Relaxed crystal structures

K2NiVF6 (Fm-3m), relaxed in r2SCAN:
{"group": "Fm-3m", "cell": {"a": 8.124}, "sites": [["K", "8c", 0.25, 0.25, 0.25], ["V", "4a", 0, 0, 0], ["Ni", "4b", 0.5, 0.5, 0.5], ["F", "24e", 0.2545, 0, 0]]}

KCuCrF6 (P-1), relaxed in r2SCAN:
{"group": "P-1", "cell": {"a": 7.22, "b": 7.308, "c": 7.075, "alpha": 64.17, "beta": 58.24, "gamma": 96.39}, "sites": [["Cu", "1a", 0, 0, 0], ["Cu", "1c", 0, 0.5, 0], ["Cr", "1b", 0, 0, 0.5], ["Cr", "1f", 0.5, 0, 0.5], ["K", "2i", 0.4383, 0.5953, 0.2514], ["F", "2i", 0.1474, 0.3828, 0.8084], ["F", "2i", 0.7508, 1.0868, 0.5135], ["F", "2i", 0.0986, 0.9682, 0.2093], ["F", "2i", 0.6604, 0.8716, 0.3189], ["F", "2i", 0.2208, 0.3056, 0.238], ["F", "2i", 0.6836, 0.288, 0.1607]]}

KCuCrF6 (I-4m2), relaxed in r2SCAN:
{"group": "I-4m2", "cell": {"a": 5.435, "c": 8.291}, "sites": [["Cu", "2a", 0, 0, 0], ["Cr", "2b", 0, 0, 0.5], ["K", "2c", 0, 0.5, 0.25], ["F", "4e", 0, 0, 0.272], ["F", "8g", 0.2492, 0.2492, 0]]}

KNiCrF6 (F-43m), relaxed in r2SCAN:
{"group": "F-43m", "cell": {"a": 7.824}, "sites": [["K", "4a", 0, 0, 0], ["Ni", "4c", 0.25, 0.25, 0.25], ["Cr", "4d", 0.75, 0.75, 0.75], ["F", "24g", 0.5051, 0.25, 0.25]]}

KPdCrF6 (R3), relaxed in r2SCAN:
{"group": "R3", "cell": {"a": 5.747, "c": 14.048}, "sites": [["Pd", "3a", 0, 0, 0], ["Cr", "3a", 0, 0, 0.5], ["K", "3a", 0, 0, 0.25], ["F", "9b", 0.1582, 0.3533, 0.0881], ["F", "9b", 0.8416, 0.6467, 0.9119]]}

KNiCrF6 (Imma), relaxed in r2SCAN:
{"group": "Imma", "cell": {"a": 7.087, "b": 7.231, "c": 10.193}, "sites": [["K", "4e", 0, 0.25, 0.5972], ["Ni", "4c", 0.25, 0.25, 0.25], ["Cr", "4a", 0, 0, 0], ["F", "4e", 0, 0.25, 0.3317], ["F", "4e", 0, 0.25, 0.9371], ["F", "16j", 0.1943, 0.0453, 0.1232]]}

LiNiCrF6 (R3), relaxed in r2SCAN:
{"group": "R3", "cell": {"a": 5.013, "c": 13.623}, "sites": [["Ni", "3a", 0, 0, 0], ["Cr", "3a", 0, 0, 0.5038], ["Li", "3a", 0, 0, 0.1992], ["F", "9b", 0.0452, 0.3271, 0.0942], ["F", "9b", 0.9729, 0.6568, 0.9183]]}

KV2F6 (Fm-3m), relaxed in r2SCAN:
{"group": "Fm-3m", "cell": {"a": 7.977}, "sites": [["K", "4a", 0, 0, 0], ["V", "8c", 0.25, 0.25, 0.25], ["F", "24d", 0, 0.25, 0.25]]}

KCoCrF6 (I-4m2), relaxed in r2SCAN:
{"group": "I-4m2", "cell": {"a": 5.534, "c": 7.979}, "sites": [["Co", "2a", 0, 0, 0], ["Cr", "2b", 0, 0, 0.5], ["K", "2c", 0, 0.5, 0.25], ["F", "4e", 0, 0, 0.261], ["F", "8g", 0.2544, 0.2544, 0]]}
